Relaxed structures: Fd-3m Bi2Ir2O7(100) on Pm-3m MgAu(100)

1 cell of Bi2Ir2O7(100) on 5 of MgAu(100), with [01-1] along [012]; the film is strained by −0.2% and −0.2% in the plane and +0.3% along its normal. The learned potential PET-MAD placed the film on the substrate, for up to three pairs of terminations. DFT then relaxed up to 6 Å on each side of the interface, with the rest of the substrate held and the rest of the film rigid, and the same atoms of each slab alone.

The interface (20 Au, 10 Bi, 10 Ir, 20 Mg and 35 O atoms), relaxed in r2SCAN+rVV10:
95
Lattice="3.2533 6.5066 0 -6.5066 3.2533 0 0 0 38.4" pbc="T T F"
Au -1.629 1.624 6.603
Au -4.883 4.878 6.603
Au -1.629 4.878 6.603
Au 1.624 4.878 6.603
Au -1.63 8.131 6.603
Mg -3.256 3.252 8.066
Mg -0.003 3.252 8.066
Mg -3.256 6.505 8.066
Mg -0.003 6.505 8.066
Mg 3.251 6.505 8.066
Au -1.627 1.628 9.774
Au -4.88 4.881 9.774
Au -1.627 4.881 9.774
Au 1.627 4.881 9.774
Au -1.627 8.135 9.774
Mg 0 0 11.381
Mg -3.253 3.253 11.381
Mg 0 3.253 11.381
Mg -3.253 6.507 11.381
Mg 0 6.507 11.381
Au -1.626 4.844 12.929
Au 1.683 4.892 12.944
Au -1.615 1.62 12.955
Au -4.875 4.8 12.957
Au -1.651 8.187 13
Mg 0.083 3.235 14.453
Mg -3.184 6.462 14.517
Mg 0.018 6.53 14.504
Mg -3.2 3.181 14.626
Mg 3.125 6.517 14.723
Au -1.509 4.802 16.004
Au -4.843 4.875 16.068
Au 1.754 4.553 16.215
Au -1.713 8.242 16.208
Au -1.203 2.12 16.588
Bi 0.386 6.598 17.54
Mg -2.989 6.378 17.779
Mg -3.392 3.249 18.204
O -5.146 4.02 18.803
O -2.439 4.865 18.946
Mg -0.547 1.238 19.142
Mg -0.502 4.301 19.214
O -3.575 1.979 19.799
Mg -2.225 8.818 19.791
Ir -4.188 5.438 20.019
O -0.788 2.751 20.332
O -3.224 7.161 20.294
O 0.553 5.358 20.431
O 2.964 6.623 20.794
Bi -2.732 3.302 21.506
Bi -0.774 6.679 21.596
Ir 0.552 1.779 21.665
Ir 2.126 4.981 21.666
O 1.327 3.399 22.58
O -1.779 5.073 22.665
O -0.984 2.216 22.934
O -4.753 4.083 22.919
O 0.98 6.001 22.921
O -2.869 7.884 22.939
O -3.5 1.759 23.363
Bi -3.485 5.868 24.127
Ir -1.864 0.964 24.213
Ir -5.14 2.586 24.206
Bi -0.311 4.178 24.223
O -0.237 0.143 25.025
O -1.482 2.438 25.478
O 1.388 3.393 25.479
O -4.165 3.778 25.481
O 0.43 6.262 25.477
O -2.249 7.604 25.479
O -1.865 5.021 25.933
Ir -2.681 3.391 26.753
Bi 2.233 5.086 26.782
Ir -1.035 6.678 26.75
Bi 0.566 1.752 26.86
O -3.488 1.781 27.561
O -1.152 3.056 27.982
O -3.866 4.418 27.98
O 0.176 5.721 28.022
O -2.523 7.078 28.025
O 2.997 6.608 28.263
O 1.38 3.385 28.492
Ir -0.236 4.258 29.262
Ir -3.453 5.872 29.261
Bi 1.308 7.392 29.648
Bi -1.874 8.987 29.642
O -1.808 5.14 29.973
O 0.581 5.488 30.63
O -2.962 7.264 30.63
O -0.673 2.964 30.668
O -4.236 4.751 30.667
O -0.133 0.361 31.075
O -0.355 8.04 31.129
Ir 0.689 2.007 31.449
Bi -1.251 6.263 31.725

The strained slab of Fd-3m Bi2Ir2O7(100) alone (10 Bi, 10 Ir and 35 O atoms), relaxed in r2SCAN+rVV10:
55
Lattice="3.2533 6.5066 0 -6.5066 3.2533 0 0 0 26.88" pbc="T T F"
O -5.149 4.808 6.759
Bi 1.842 7.193 7.49
Ir -4.182 5.347 8.067
O -0.016 8.047 8.097
O -2.304 4.916 8.209
O -0.754 2.483 8.612
O 0.804 5.494 8.603
O -3.427 6.973 8.77
O 3.106 6.553 9.175
Bi -1.104 6.476 9.379
Bi -2.618 3.1 9.636
Ir 0.598 1.749 9.925
Ir 2.159 4.993 9.976
O 1.29 3.409 10.771
O -1.823 4.926 10.978
O -0.932 2.1 11.184
O -4.708 4.076 11.203
O 1.019 5.957 11.212
O -2.852 7.834 11.207
O -0.248 8.222 11.652
Bi -0.286 4.193 12.402
Bi -3.459 5.773 12.354
Ir -1.856 9.05 12.437
Ir 1.37 7.428 12.456
O 3.019 6.615 13.257
O -1.479 2.404 13.71
O 1.391 3.359 13.711
O -4.162 3.744 13.713
O 0.433 6.228 13.709
O -2.246 7.57 13.711
O -1.862 4.987 14.165
Ir -2.678 3.357 14.985
Bi 2.236 5.052 15.014
Ir -1.032 6.644 14.982
Bi 0.569 1.718 15.092
O -3.485 1.747 15.792
O -1.149 3.022 16.214
O -3.863 4.384 16.212
O 0.178 5.687 16.253
O -2.521 7.044 16.257
O 3 6.574 16.495
O 1.383 3.351 16.724
Ir -0.233 4.224 17.494
Ir -3.45 5.838 17.493
Bi 1.311 7.358 17.88
Bi -1.871 8.953 17.874
O -1.805 5.106 18.205
O -0.67 2.93 18.9
O -4.233 4.717 18.899
O 0.584 5.454 18.862
O -2.959 7.23 18.862
O -0.13 0.327 19.307
O -0.352 8.005 19.361
Ir 0.692 1.973 19.681
Bi -1.248 6.229 19.957
